Relaxed structures: P43212 Y2Ge2O7(100) on F-43m BeS(111)B

1 cell of Y2Ge2O7(100) on 8 of BeS(111)B, with [010] along [10-1]; the film is strained by +1.2% and −3.7% in the plane and +1.1% along its normal. The learned potential PET-MAD placed the film on the substrate, for up to three pairs of terminations. DFT then relaxed up to 6 Å on each side of the interface, with the rest of the substrate held and the rest of the film rigid, and the same atoms of each slab alone.

The interface (64 Be, 24 Ge, 84 O, 64 S and 24 Y atoms), relaxed in r2SCAN+rVV10:
260
Lattice="6.8798 0 0 0 11.9161 0 0 0 56" pbc="T T F"
Be 1.72 1.104 6.547
Be 0.097 3.919 6.546
Be 3.347 3.92 6.547
Be 5.16 7.062 6.547
Be 3.537 9.877 6.546
Be 6.787 9.878 6.547
S 3.503 1.951 6.631
S 6.819 1.952 6.632
S 1.722 5.04 6.631
S 0.063 7.909 6.631
S 3.379 7.91 6.632
S 5.162 10.998 6.631
S 5.163 4.966 6.652
S 1.723 10.924 6.652
Be 3.446 1.982 8.733
Be 6.879 1.982 8.734
Be 1.723 4.965 8.733
Be 0.006 7.94 8.733
Be 3.439 7.94 8.734
Be 5.163 10.923 8.733
Be 5.162 4.963 8.823
Be 1.722 10.921 8.823
S 3.446 0 9.467
S 6.879 0.001 9.467
S 1.723 2.977 9.473
S 5.162 2.973 9.467
S 0.006 5.958 9.467
S 3.439 5.959 9.467
S 1.722 8.931 9.467
S 5.163 8.935 9.473
Be 0 0 11.566
Be 3.44 0 11.566
Be 1.72 2.979 11.566
Be 5.16 2.979 11.566
Be 0 5.958 11.566
Be 3.44 5.958 11.566
Be 1.72 8.937 11.566
Be 5.16 8.937 11.566
S 1.72 0.993 12.268
S 5.16 0.993 12.268
S 0 3.972 12.268
S 3.44 3.972 12.268
S 1.72 6.951 12.268
S 5.16 6.951 12.268
S 0 9.93 12.268
S 3.44 9.93 12.268
Be 1.72 0.993 14.375
Be 5.16 0.993 14.375
Be 0 3.972 14.375
Be 3.44 3.972 14.375
Be 1.72 6.951 14.375
Be 5.16 6.951 14.375
Be 0 9.93 14.375
Be 3.44 9.93 14.375
S 0 1.986 15.077
S 3.44 1.986 15.077
S 1.72 4.965 15.077
S 5.16 4.965 15.077
S 0 7.944 15.077
S 3.44 7.944 15.077
S 1.72 10.923 15.077
S 5.16 10.923 15.077
Be 0 1.986 17.184
Be 3.44 1.986 17.184
Be 1.72 4.965 17.184
Be 5.16 4.965 17.184
Be 0 7.944 17.184
Be 3.44 7.944 17.184
Be 1.72 10.923 17.184
Be 5.16 10.923 17.184
S 0 0 17.886
S 3.44 0 17.886
S 1.72 2.979 17.886
S 5.16 2.979 17.886
S 0 5.958 17.886
S 3.44 5.958 17.886
S 1.72 8.937 17.886
S 5.16 8.937 17.886
Be 0 0 19.992
Be 3.44 0 19.992
Be 1.72 2.979 19.992
Be 5.16 2.979 19.992
Be 0 5.958 19.992
Be 3.44 5.958 19.992
Be 1.72 8.937 19.992
Be 5.16 8.937 19.992
S 1.72 0.993 20.694
S 5.16 0.993 20.694
S 0 3.972 20.694
S 3.44 3.972 20.694
S 1.72 6.951 20.694
S 5.16 6.951 20.694
S 0 9.93 20.694
S 3.44 9.93 20.694
Be 1.717 0.986 22.811
Be 5.159 0.993 22.792
Be 0 3.97 22.807
Be 3.427 3.981 22.801
Be 1.718 6.944 22.78
Be 5.165 6.956 22.798
Be 0.008 9.92 22.791
Be 3.429 9.928 22.797
S 3.445 1.995 23.485
S 6.871 1.976 23.528
S 1.706 4.977 23.54
S 5.157 4.962 23.475
S 0.024 7.937 23.468
S 3.423 7.939 23.468
S 1.708 10.919 23.518
S 5.166 10.925 23.478
Be 3.455 1.995 25.576
Be 6.859 2.016 25.641
Be 5.151 4.962 25.556
Be 0.089 7.97 25.565
Be 3.353 7.977 25.555
Be 1.741 10.829 25.638
Be 5.118 10.916 25.57
Be 1.667 5.004 25.669
S 5.182 8.904 26.145
S 3.443 11.909 26.247
S 1.729 2.998 26.274
S 3.461 5.961 26.346
S 6.842 11.863 26.344
S 5.152 3.014 26.384
S 6.788 6.006 26.406
S 1.734 8.934 26.445
Be 5.015 7.097 27.222
Be 1.706 2.52 28.303
O 1.554 0.985 28.498
Ge 0.002 0.066 28.71
O 4.764 7.472 28.652
O 5.289 10.659 28.799
Y 3.67 0.486 28.928
O 5.691 1.329 29.151
O 0.737 3.371 29.216
Y 5.481 3.566 29.198
O 3.133 2.81 29.282
Ge 5.411 8.972 29.307
O 6.162 5.616 29.928
O 0.711 11.171 30.121
O 0.004 8.578 30.184
O 2.093 7.369 30.425
Ge 1.939 3.463 30.517
Ge 0.579 6.482 30.73
O 4.315 8.806 30.701
Y 2.125 9.507 30.7
Y 4.042 6.406 30.802
O 3.168 11.677 30.942
O 4.316 4.155 31.141
O 1.863 5.111 31.094
O 1.403 2.464 31.859
O 4.969 1.753 32.13
Y 0.907 0.308 32.179
O 6.621 6.932 32.231
Ge 4.194 0.131 32.354
Y 5.82 9.113 32.432
O 5.759 11.304 32.351
Ge 4.527 3.353 32.672
O 1.145 9.887 32.734
O 3.738 9.708 32.888
O 3.985 6.459 33.023
O 2.886 0.394 33.475
O 5.821 4.005 33.694
O 3.269 3.454 33.861
Ge 2.424 9.453 33.927
Y 1.05 3.265 34.106
O 1.293 5.444 34.26
Y 6.065 6.241 34.295
Ge 2.807 6.296 34.312
O 0.476 1.036 34.373
O 5.911 8.42 34.534
O 2.114 7.877 34.635
O 5.547 10.853 35.347
O 2.467 10.311 35.438
O 3.917 5.777 35.602
Ge 6.247 0.515 35.664
Y 2.63 0.571 35.679
O 4.734 1.369 35.715
Y 4.492 3.547 35.87
Ge 5.864 9.275 36.046
O 6.693 3.365 36.157
O 2.358 2.798 36.255
O 6.359 6.432 36.494
O 0.573 0.475 36.917
O 4.572 8.757 37.154
O 0.237 9.321 37.252
Ge 1.066 3.316 37.362
Y 2.439 9.504 37.539
Ge 0.683 6.473 37.748
Y 4.303 6.528 37.732
O 2.196 7.329 37.705
O 3.015 11.734 37.808
O 4.46 4.35 37.971
O 1.386 4.895 38.06
O 4.819 1.919 38.78
O 1.019 2.462 38.875
O 6.453 6.991 39.038
Y 0.865 0.283 39.116
Ge 4.124 0.339 39.097
O 5.638 11.401 39.146
Y 5.878 9.224 39.302
Ge 4.506 3.495 39.484
O 3.677 9.406 39.593
O 1.131 9.969 39.69
O 4.012 6.339 39.93
O 2.919 0.382 40.351
O 5.798 4.013 40.592
O 3.253 3.448 40.688
Ge 2.424 9.453 40.798
Y 1.05 3.265 40.977
O 1.293 5.444 41.131
O 0.476 1.036 41.244
Y 6.065 6.241 41.166
Ge 2.807 6.296 41.183
O 5.911 8.42 41.405
O 2.114 7.877 41.506
O 5.547 10.853 42.218
O 2.467 10.311 42.309
Ge 6.247 0.515 42.535
Y 2.63 0.571 42.55
O 3.917 5.777 42.473
O 4.734 1.369 42.585
Y 4.492 3.547 42.741
Ge 5.864 9.275 42.917
O 6.693 3.365 43.028
O 2.358 2.798 43.126
O 6.355 6.319 43.476
O 0.587 0.404 43.755
O 4.599 8.664 43.952
O 0.242 9.355 44.103
Ge 1.048 3.315 44.203
Y 2.47 9.47 44.403
O 2.152 7.262 44.509
Ge 0.674 6.398 44.731
Y 4.252 6.434 44.752
O 4.592 4.162 44.939
O 2.892 11.649 45.038
O 1.428 4.805 45.1
O 0.644 2.422 45.593
Y 0.643 0.27 45.958
Y 5.888 9.217 45.981
O 6.509 6.965 46.067
O 3.705 8.903 46.228
O 5.453 11.246 46.241
O 4.909 1.649 46.38
Ge 4.786 3.387 46.54
Ge 3.774 0.224 46.597
O 1.154 9.91 46.571
O 4.036 6.329 46.92
O 2.278 1.21 47.173
Y 1.547 3.366 47.387
O 6.226 3.979 47.406
Ge 2.636 9.473 47.488
O 3.537 3.82 47.63
O 3.436 10.949 48.006
Y 6.017 5.98 48.106
O 1.469 5.532 48.374
Ge 2.999 6.445 48.376
O 2.271 8.122 48.544
O 4.357 6.281 49.465

The strained slab of P43212 Y2Ge2O7(100) alone (24 Ge, 84 O and 24 Y atoms), relaxed in r2SCAN+rVV10:
132
Lattice="6.8798 0 0 0 11.9161 0 0 0 35.84" pbc="T T F"
O 0.895 0.428 6.896
O 5.747 10.455 7.763
Ge 6.438 0.221 7.997
O 4.912 1.133 8.055
Y 2.575 0.739 8.226
O 6.849 7.625 8.391
O 0.1 2.87 8.768
Ge 6.028 9.107 8.834
O 2.784 2.74 8.914
Y 4.984 3.311 9.057
O 5.703 5.461 9.299
O 0.62 0.307 9.442
O 4.524 8.695 9.722
Ge 1.374 3.365 9.798
Ge 0.31 6.489 9.829
O 1.515 5.108 9.889
O 0.202 9.683 10.104
O 1.951 7.414 10.236
Y 2.384 9.457 10.343
O 3.082 11.706 10.281
Y 3.997 6.439 10.4
O 3.931 4.287 10.808
O 4.863 1.95 11.288
O 1.194 2.609 11.407
O 6.313 6.992 11.38
Y 0.815 0.348 11.619
Ge 4.118 0.337 11.622
O 5.608 11.416 11.836
Y 5.875 9.203 11.927
Ge 4.415 3.425 12.195
O 3.656 9.361 12.215
O 1.136 10.027 12.369
O 4.006 6.373 12.582
O 2.909 0.422 12.866
O 5.758 3.998 13.199
O 3.24 3.312 13.441
Ge 2.41 9.442 13.416
Y 1.036 3.253 13.596
O 1.279 5.433 13.749
Y 6.051 6.23 13.785
Ge 2.793 6.285 13.802
O 0.462 1.025 13.863
O 5.897 8.408 14.023
O 2.1 7.865 14.124
O 5.533 10.842 14.837
O 2.453 10.299 14.928
O 3.902 5.765 15.091
Ge 6.233 0.503 15.154
Y 2.616 0.56 15.168
O 4.72 1.358 15.204
Y 4.478 3.536 15.359
Ge 5.85 9.263 15.536
O 6.679 3.354 15.647
O 2.344 2.787 15.745
O 6.345 6.42 15.983
O 0.559 0.463 16.406
O 4.558 8.745 16.643
O 0.223 9.31 16.741
Ge 1.052 3.305 16.852
Y 2.425 9.492 17.029
Ge 0.669 6.462 17.237
Y 4.289 6.516 17.221
O 2.182 7.317 17.195
O 3.001 11.722 17.297
O 4.446 4.339 17.46
O 1.372 4.883 17.549
O 4.805 1.907 18.269
O 1.005 2.45 18.364
O 6.439 6.98 18.527
Y 0.851 0.272 18.605
Ge 4.11 0.327 18.586
O 5.624 11.389 18.636
Y 5.864 9.212 18.792
Ge 4.492 3.484 18.974
O 3.663 9.395 19.083
O 1.117 9.957 19.179
O 3.998 6.328 19.419
O 2.905 0.37 19.841
O 5.784 4.001 20.081
O 3.239 3.437 20.178
Ge 2.41 9.442 20.287
Y 1.036 3.253 20.467
O 1.279 5.433 20.62
O 0.462 1.025 20.734
Y 6.051 6.23 20.655
Ge 2.793 6.285 20.672
O 5.897 8.408 20.894
O 2.1 7.865 20.995
O 5.533 10.842 21.707
O 2.453 10.299 21.799
Ge 6.233 0.503 22.024
Y 2.616 0.56 22.039
O 3.902 5.765 21.962
O 4.72 1.358 22.075
Y 4.478 3.536 22.23
Ge 5.85 9.263 22.407
O 6.679 3.354 22.517
O 2.344 2.787 22.616
O 6.341 6.307 22.965
O 0.573 0.392 23.245
O 4.585 8.652 23.441
O 0.228 9.343 23.592
Ge 1.034 3.304 23.692
Y 2.456 9.459 23.892
O 2.138 7.251 23.998
Ge 0.66 6.386 24.22
Y 4.238 6.423 24.242
O 4.578 4.151 24.428
O 2.878 11.637 24.527
O 1.414 4.793 24.589
O 0.63 2.41 25.082
Y 0.629 0.258 25.447
Y 5.874 9.206 25.47
O 6.495 6.953 25.556
O 3.691 8.891 25.718
O 5.439 11.235 25.731
O 4.895 1.638 25.87
Ge 4.772 3.375 26.029
Ge 3.76 0.213 26.086
O 1.14 9.898 26.06
O 4.022 6.318 26.409
O 2.264 1.198 26.663
Y 1.533 3.354 26.877
O 6.212 3.967 26.895
Ge 2.622 9.461 26.977
O 3.523 3.808 27.119
O 3.422 10.938 27.495
Y 6.003 5.969 27.595
O 1.455 5.521 27.864
Ge 2.985 6.433 27.865
O 2.257 8.11 28.033
O 4.343 6.27 28.954

The interface (64 Be, 24 Ge, 84 O, 64 S and 24 Y atoms), relaxed in r2SCAN+rVV10:
260
Lattice="6.8798 0 0 0 11.9161 0 0 0 60.48" pbc="T T F"
S 3.459 2.033 7.723
S 0.019 7.991 7.723
Be 3.447 1.997 9.597
Be 0.007 7.955 9.597
Be 0.004 2.036 10.324
Be 1.678 4.935 10.323
Be 5.21 4.938 10.325
Be 3.444 7.994 10.324
Be 1.77 10.896 10.325
Be 5.118 10.893 10.323
S 3.444 5.955 10.538
S 0.004 11.913 10.538
S 3.445 0.038 10.595
S 1.755 2.959 10.608
S 5.135 2.96 10.606
S 0.005 5.996 10.595
S 1.695 8.918 10.606
S 5.195 8.917 10.608
Be 1.723 2.978 12.757
Be 5.165 2.978 12.757
Be 0.004 5.957 12.752
Be 3.443 5.956 12.775
Be 1.726 8.936 12.757
Be 5.163 8.935 12.757
Be 0.003 11.914 12.775
Be 3.444 11.915 12.752
S 1.722 0.99 13.414
S 5.165 0.99 13.414
S 0.005 3.972 13.426
S 3.444 3.972 13.416
S 1.725 6.949 13.414
S 5.162 6.948 13.414
S 0.005 9.93 13.416
S 3.445 9.93 13.426
Be 1.72 0.993 15.541
Be 5.16 0.993 15.541
Be 0 3.972 15.541
Be 3.44 3.972 15.541
Be 1.72 6.951 15.541
Be 5.16 6.951 15.541
Be 0 9.93 15.541
Be 3.44 9.93 15.541
S 0 1.986 16.243
S 3.44 1.986 16.243
S 1.72 4.965 16.243
S 5.16 4.965 16.243
S 0 7.944 16.243
S 3.44 7.944 16.243
S 1.72 10.923 16.243
S 5.16 10.923 16.243
Be 0 1.986 18.349
Be 3.44 1.986 18.349
Be 1.72 4.965 18.349
Be 5.16 4.965 18.349
Be 0 7.944 18.349
Be 3.44 7.944 18.349
Be 1.72 10.923 18.349
Be 5.16 10.923 18.349
S 0 0 19.051
S 3.44 0 19.051
S 1.72 2.979 19.051
S 5.16 2.979 19.051
S 0 5.958 19.051
S 3.44 5.958 19.051
S 1.72 8.937 19.051
S 5.16 8.937 19.051
Be 0 0 21.158
Be 3.44 0 21.158
Be 1.72 2.979 21.158
Be 5.16 2.979 21.158
Be 0 5.958 21.158
Be 3.44 5.958 21.158
Be 1.72 8.937 21.158
Be 5.16 8.937 21.158
S 1.72 0.993 21.86
S 5.16 0.993 21.86
S 0 3.972 21.86
S 3.44 3.972 21.86
S 1.72 6.951 21.86
S 5.16 6.951 21.86
S 0 9.93 21.86
S 3.44 9.93 21.86
Be 1.72 0.993 23.966
Be 5.16 0.993 23.966
Be 0 3.972 23.966
Be 3.44 3.972 23.966
Be 1.72 6.951 23.966
Be 5.16 6.951 23.966
Be 0 9.93 23.966
Be 3.44 9.93 23.966
S 0 1.986 24.669
S 3.44 1.986 24.669
S 1.72 4.965 24.669
S 5.16 4.965 24.669
S 0 7.944 24.669
S 3.44 7.944 24.669
S 1.72 10.923 24.669
S 5.16 10.923 24.669
Be 6.862 1.949 26.746
Be 3.498 1.938 26.785
Be 1.694 4.989 26.762
Be 5.136 4.976 26.765
Be 3.464 7.986 26.782
Be 6.811 7.982 26.807
Be 1.749 10.918 26.765
Be 5.172 10.884 26.764
S 1.707 2.956 27.361
S 3.397 5.986 27.383
S 0.034 11.884 27.403
S 5.207 3.019 27.476
S 6.84 5.956 27.533
S 1.713 8.938 27.501
S 3.473 11.846 27.521
S 5.125 8.986 27.581
Be 2.074 2.669 29.289
Be 3.271 6.059 29.427
Be 1.315 8.736 29.511
Be 0.116 11.839 29.488
Be 5.307 3.018 29.628
Be 6.706 6.39 29.575
Be 3.632 11.692 29.733
S 5.286 0.956 29.987
S 3.301 4.018 30.09
Be 5.062 9.263 30.098
S 1.822 0.877 30.216
S 4.917 7.072 30.248
S 1.613 6.947 30.41
S 0.108 9.997 30.45
O 4.019 10.382 30.703
O 6.238 3.323 30.815
Ge 5.41 2.215 32.055
O 3.925 0.929 32.404
Y 2.138 2.588 32.409
Ge 4.243 11.111 32.426
Y 4.059 5.508 32.537
O 6.071 5.378 32.734
O 4.236 3.303 32.822
O 6.729 1.736 33.142
O 1.854 4.636 33.056
O 4.761 7.998 33.106
O 2.982 10.47 33.461
O 5.614 10.969 33.491
O 0.703 9.308 33.829
Ge 0.447 5.288 33.851
Y 0.934 11.453 33.939
Ge 6.168 8.287 34.095
Y 2.68 8.306 34.197
O 1.936 1.667 34.373
O 3.37 6.231 34.544
O 0.554 6.971 34.453
O 0.051 4.364 35.3
Y 6.582 2.222 35.539
O 4.532 1.284 35.63
O 3.826 3.716 35.587
O 5.365 8.88 35.552
Ge 3.028 2.146 35.674
Y 4.615 11.02 35.706
Ge 3.352 5.334 36.015
O 2.433 11.291 36.001
O 6.805 11.83 36.047
O 2.775 8.33 36.35
O 1.729 2.214 36.832
O 4.607 5.942 37.1
O 2.053 5.381 37.158
Ge 1.217 11.365 37.241
Y 6.723 5.176 37.421
O 0.086 7.356 37.574
Ge 1.6 8.208 37.626
Y 4.858 8.152 37.61
O 6.149 2.947 37.688
O 4.704 10.331 37.848
O 0.907 9.788 37.949
O 4.34 0.848 38.661
O 1.26 0.306 38.753
O 2.709 7.688 38.916
Ge 5.04 2.426 38.978
Y 1.423 2.483 38.993
O 3.527 3.28 39.029
Y 3.285 5.458 39.184
Ge 4.657 11.186 39.361
O 5.486 5.276 39.471
O 1.151 4.71 39.57
O 5.152 8.343 39.808
O 6.246 2.386 40.231
O 3.365 10.668 40.468
O 5.91 11.233 40.566
Ge 6.739 5.228 40.676
Y 1.232 11.415 40.854
Y 3.096 8.439 41.046
O 0.989 9.24 41.019
O 1.808 1.729 41.122
Ge 6.356 8.385 41.062
O 3.253 6.262 41.285
O 0.179 6.806 41.374
O 3.612 3.83 42.094
O 6.692 4.373 42.189
Ge 2.917 2.25 42.411
Y 6.538 2.195 42.43
O 5.246 8.902 42.352
O 4.431 1.396 42.461
Y 4.671 11.135 42.616
Ge 3.3 5.407 42.798
O 2.47 11.318 42.908
O 6.804 11.88 43.004
O 2.805 8.251 43.244
O 1.712 2.293 43.665
O 4.591 5.924 43.906
O 2.046 5.36 44.003
Ge 1.217 11.365 44.112
Y 6.723 5.176 44.291
O 0.086 7.356 44.445
Ge 1.6 8.208 44.497
Y 4.858 8.152 44.48
O 6.149 2.947 44.558
O 4.704 10.331 44.719
O 0.907 9.788 44.82
O 4.34 0.848 45.532
O 1.26 0.306 45.623
Ge 5.04 2.426 45.849
O 2.709 7.688 45.787
Y 1.423 2.483 45.864
O 3.527 3.28 45.9
Y 3.285 5.458 46.055
Ge 4.657 11.186 46.231
O 5.486 5.276 46.342
O 1.151 4.71 46.44
O 5.148 8.23 46.79
O 6.26 2.315 47.069
O 3.392 10.575 47.266
O 5.915 11.266 47.417
Ge 6.721 5.226 47.517
Y 1.263 11.382 47.717
O 0.946 9.173 47.823
Ge 6.346 8.309 48.045
Y 3.045 8.346 48.067
O 3.385 6.074 48.253
O 1.685 1.644 48.352
O 0.221 6.716 48.414
O 6.316 4.333 48.907
Y 6.315 2.181 49.272
Y 4.681 11.129 49.295
O 5.302 8.876 49.381
O 2.498 10.814 49.542
O 4.246 1.242 49.556
O 3.702 3.561 49.694
Ge 2.567 2.136 49.911
Ge 3.579 5.298 49.854
O 6.827 11.821 49.885
O 2.829 8.241 50.234
O 1.071 3.121 50.488
Y 0.34 5.277 50.701
O 5.019 5.89 50.72
Ge 1.429 11.384 50.802
O 2.33 5.731 50.944
O 2.229 0.944 51.32
Y 4.81 7.892 51.42
O 0.262 7.444 51.689
Ge 1.792 8.356 51.69
O 1.064 10.033 51.858
O 3.15 8.193 52.779
